Relaxed point defects in InGaSb2 (P-4m2)

Each is one defect in a periodic cell, named by the atoms that it adds and removes. Nearby atoms may have rearranged, and its site needn't be the most stable one. Unless it was free, the lattice is the bulk crystal's, which may come from another functional.

One interstitial P atom (Ga12In12PSb24, charge -3), loosely relaxed in r2SCAN+rVV10:
49
Lattice="-4.4547 -8.9094 -6.3464 4.4547 -8.9094 6.3464 -8.9094 4.4547 6.3464" pbc="T T T"
Ga -6.577 -6.648 -3.31
P -3.052 -8.849 -3.059
Sb -2.267 -13.226 -1.895
Sb -2.331 -4.673 -1.941
Sb -6.554 -8.893 -1.773
Sb -6.687 -4.422 -1.799
Sb -2.344 -10.017 -0.867
In -8.901 -4.426 -0.084
In -4.439 -4.402 -0.104
In -4.399 -13.234 -0.026
In -0.195 -13.229 0.026
In -0.188 -17.66 0.053
In -4.597 -8.886 0.276
Sb -0.132 -2.289 1.404
Sb 0.026 -10.842 1.519
Sb -8.804 -6.706 1.552
Sb -8.814 -2.245 1.643
Sb -4.337 -2.174 1.602
Sb 0.169 -15.448 1.712
Sb -4.473 -6.548 1.737
Sb 0.036 -6.53 1.71
Sb -4.602 -11.165 1.886
Ga -11.2 -6.57 2.682
Ga -6.55 -2.27 3.027
Ga 2.126 -11.249 3.127
Ga -2.154 -11.093 3.075
Ga -2.138 -2.246 3.141
Ga -6.695 -6.696 3.215
Ga 2.225 -6.676 3.235
Ga -2.194 -6.639 3.157
Ga -6.799 -11.238 3.321
Ga -10.356 -2.749 3.827
Sb 2.18 -8.978 4.526
Sb -2.271 -8.888 4.609
Sb -6.647 -4.426 4.618
Sb -6.674 -0.077 4.586
Sb -6.814 -13.476 4.739
Sb -6.801 -8.925 4.691
Sb -2.222 -4.437 4.67
In -9.063 -3.872 5.941
In -9.068 -0.042 6.119
In -4.376 -0.054 6.227
In -4.505 -8.913 6.319
In -0.007 -8.822 6.277
In -4.454 -4.46 6.371
Sb -4.487 -6.704 8.041
Sb 0.02 -6.611 8.005
Sb -4.481 -2.222 8.035
Ga -2.223 -6.723 9.497

One interstitial P atom (Ga12In12PSb24, charge -1), loosely relaxed in r2SCAN+rVV10:
49
Lattice="-4.4547 -8.9094 -6.3464 4.4547 -8.9094 6.3464 -8.9094 4.4547 6.3464" pbc="T T T"
Ga -6.678 -6.648 -3.163
Sb -2.323 -4.725 -2.024
Sb -6.613 -4.423 -1.698
Sb -2.155 -13.507 -1.611
Sb -6.688 -8.842 -1.639
Sb -2.121 -9.059 -1.438
In -0.26 -4.242 -0.238
In -4.294 -4.323 -0.08
In -4.415 -13.276 0.038
In -8.898 -8.78 0.101
In -4.454 -8.843 0.075
In -8.781 -4.414 0.057
Sb -0.725 -1.888 1.23
P -11.635 -5.925 1.509
Sb 0.031 -6.348 1.645
Sb 0.009 -15.479 1.717
Sb -4.416 -11.069 1.748
Sb 0.029 -10.982 1.69
Sb -4.254 -6.556 1.669
Sb -4.582 -2.167 1.721
Sb -8.572 -6.622 1.848
Sb -9.075 -2.267 1.831
Ga -11.358 -3.702 2.457
Ga 2.217 -11.25 3.209
Ga -2.173 -11.1 3.195
Ga -2.103 -6.661 3.204
Ga -6.365 -6.643 3.229
Ga -6.785 -2.201 3.248
Ga -6.608 -11.171 3.253
Ga -2.384 -2.153 3.259
Ga -10.729 -6.793 3.473
Sb 2.016 -8.861 4.4
Sb -6.583 -8.889 4.659
Sb -2.23 -8.885 4.698
Sb -6.591 -4.417 4.715
Sb -2.174 -4.413 4.666
Sb -6.699 0.061 4.742
Sb -6.673 -13.357 4.76
In 4.179 -8.445 6.019
In -8.804 -8.752 6.36
In 0.007 -8.837 6.382
In -4.37 -4.408 6.413
In -4.451 -8.941 6.454
In -8.774 -4.208 6.459
Sb -4.434 -6.66 8.087
Sb -0.004 -6.607 8.075
Sb -4.355 -2.161 8.067
Ga -6.665 -2.174 9.379
Ga -2.224 -6.651 9.588

One interstitial P atom (Ga12In12PSb24, charge +1), loosely relaxed in r2SCAN+rVV10:
49
Lattice="-4.4547 -8.9094 -6.3464 4.4547 -8.9094 6.3464 -8.9094 4.4547 6.3464" pbc="T T T"
Ga -6.9 -6.673 -3.266
P -3.611 -6.194 -2.441
Sb -6.671 -8.887 -1.795
Sb -6.685 -4.465 -1.772
Sb -2.251 -13.531 -1.726
Sb -2.117 -9.454 -1.664
Sb -2.363 -4.15 -1.682
In -4.401 -8.776 -0.16
In -8.894 -4.513 -0.093
In -0.049 -4.524 -0.06
In -4.476 -13.282 -0.03
In -13.281 -4.434 0.044
In -4.561 -4.259 0.078
Sb -0.231 -15.42 1.599
Sb -4.517 -11.02 1.593
Sb -8.9 -6.731 1.609
Sb -4.435 -6.605 1.605
Sb -8.782 -2.272 1.589
Sb -0.029 -2.276 1.626
Sb -0.081 -11.111 1.719
Sb -0.043 -6.729 1.651
Sb -4.47 -2.074 1.746
Ga -11.133 -7.014 3.019
Ga -6.719 -11.144 3.091
Ga -2.354 -11.135 3.142
Ga 2.158 -10.959 3.093
Ga -6.665 -6.701 3.075
Ga -2.261 -6.709 3.142
Ga -2.214 -2.232 3.149
Ga -10.731 -2.942 3.156
Ga -6.658 -2.225 3.207
Sb -6.694 -13.341 4.599
Sb -6.681 -8.913 4.557
Sb -2.277 -8.925 4.629
Sb -6.646 -4.495 4.583
Sb -2.204 -4.465 4.577
Sb -6.723 0.008 4.629
Sb 2.248 -8.868 4.705
In -8.896 -8.75 6.23
In -4.52 -8.878 6.328
In -0.048 -8.83 6.313
In -8.817 -4.506 6.333
In -4.418 -4.453 6.276
In -4.433 -0.028 6.258
Sb -4.538 -6.649 8.001
Sb -0.198 -6.604 7.981
Sb -4.487 -2.24 7.969
Ga -2.359 -6.677 9.514
Ga -6.699 -2.319 9.456

One interstitial P atom (Ga12In12PSb24, charge -2, atomic moments summing to 0.5 μB), loosely relaxed in r2SCAN+rVV10:
49
Lattice="-4.4547 -8.9094 -6.3464 4.4547 -8.9094 6.3464 -8.9094 4.4547 6.3464" pbc="T T T"
Ga -6.591 -6.644 -3.319
P -3.085 -8.789 -3.134
Sb -2.295 -13.26 -1.937
Sb -2.307 -4.665 -1.894
Sb -6.564 -8.885 -1.782
Sb -6.678 -4.42 -1.808
Sb -2.377 -9.989 -0.93
In -8.872 -4.433 -0.076
In -4.45 -4.422 -0.09
In -0.167 -17.639 0.041
In -4.409 -13.257 -0.044
In -0.224 -13.248 -0.041
In -4.622 -8.877 0.267
Sb -0.108 -2.251 1.432
Sb 0.013 -10.912 1.528
Sb -8.779 -6.701 1.568
Sb -4.324 -2.185 1.604
Sb 0.146 -15.411 1.697
Sb -4.483 -6.559 1.747
Sb -0.017 -6.546 1.681
Sb -8.739 -2.252 1.658
Sb -4.609 -11.173 1.852
Ga -11.161 -6.535 2.695
Ga 2.152 -11.241 3.119
Ga -2.191 -11.088 3.07
Ga -6.508 -2.248 3.077
Ga -2.136 -2.242 3.141
Ga -6.69 -6.699 3.238
Ga -2.222 -6.653 3.172
Ga 2.181 -6.704 3.189
Ga -6.789 -11.231 3.317
Ga -10.429 -2.696 3.699
Sb 2.178 -8.974 4.543
Sb -2.275 -8.899 4.618
Sb -6.656 -4.422 4.631
Sb -6.648 -0.05 4.608
Sb -6.786 -13.454 4.75
Sb -6.787 -8.929 4.702
Sb -2.236 -4.436 4.661
In -9.04 -4.048 6.059
In -9.028 -0.008 6.146
In -4.505 -8.91 6.344
In -0.014 -8.834 6.286
In -4.36 -0.057 6.254
In -4.458 -4.455 6.382
Sb 0.014 -6.615 7.997
Sb -4.464 -6.7 8.054
Sb -4.483 -2.224 8.051
Ga -2.205 -6.704 9.514

One interstitial P atom (Ga12In12PSb24, atomic moments summing to 0.5 μB), loosely relaxed in r2SCAN+rVV10:
49
Lattice="-4.4547 -8.9094 -6.3464 4.4547 -8.9094 6.3464 -8.9094 4.4547 6.3464" pbc="T T T"
Ga -6.708 -6.631 -3.148
Sb -2.309 -4.741 -2.005
Sb -6.593 -4.406 -1.701
Sb -2.174 -13.5 -1.649
Sb -6.689 -8.823 -1.63
Sb -2.158 -9.047 -1.457
In -0.209 -17.398 -0.28
In -0.229 -4.294 -0.222
In -4.287 -4.328 -0.076
In -4.416 -13.264 0.03
In -8.759 -4.375 0.036
In -8.913 -8.813 0.085
In -4.474 -8.836 0.097
Sb -0.644 -1.961 1.318
P -11.568 -5.816 1.416
Sb -0.021 -15.47 1.733
Sb -4.416 -11.069 1.745
Sb 0.017 -11 1.688
Sb -4.308 -6.55 1.682
Sb 0.006 -6.414 1.653
Sb -4.562 -2.166 1.712
Sb -8.607 -6.623 1.796
Sb -9.045 -2.247 1.821
Ga -11.329 -3.616 2.467
Ga 2.211 -11.279 3.198
Ga -6.618 -11.149 3.228
Ga -2.178 -11.087 3.199
Ga -2.144 -6.653 3.207
Ga -6.764 -2.199 3.244
Ga -6.414 -6.645 3.257
Ga -2.41 -2.139 3.297
Ga -10.757 -6.772 3.454
Sb 2.054 -8.923 4.458
Sb -6.637 -13.335 4.73
Sb -6.589 -8.895 4.664
Sb -2.219 -8.875 4.696
Sb -6.591 -4.414 4.71
Sb -2.179 -4.41 4.667
Sb -6.693 0.063 4.722
In -8.817 -8.764 6.35
In -4.438 -8.922 6.443
In 0.011 -8.828 6.393
In -4.375 -4.414 6.42
In -8.778 -4.254 6.434
Sb -4.436 -6.657 8.09
Sb -0.009 -6.591 8.064
Sb -4.378 -2.171 8.068
Ga -6.676 -2.228 9.405
Ga -2.225 -6.642 9.582
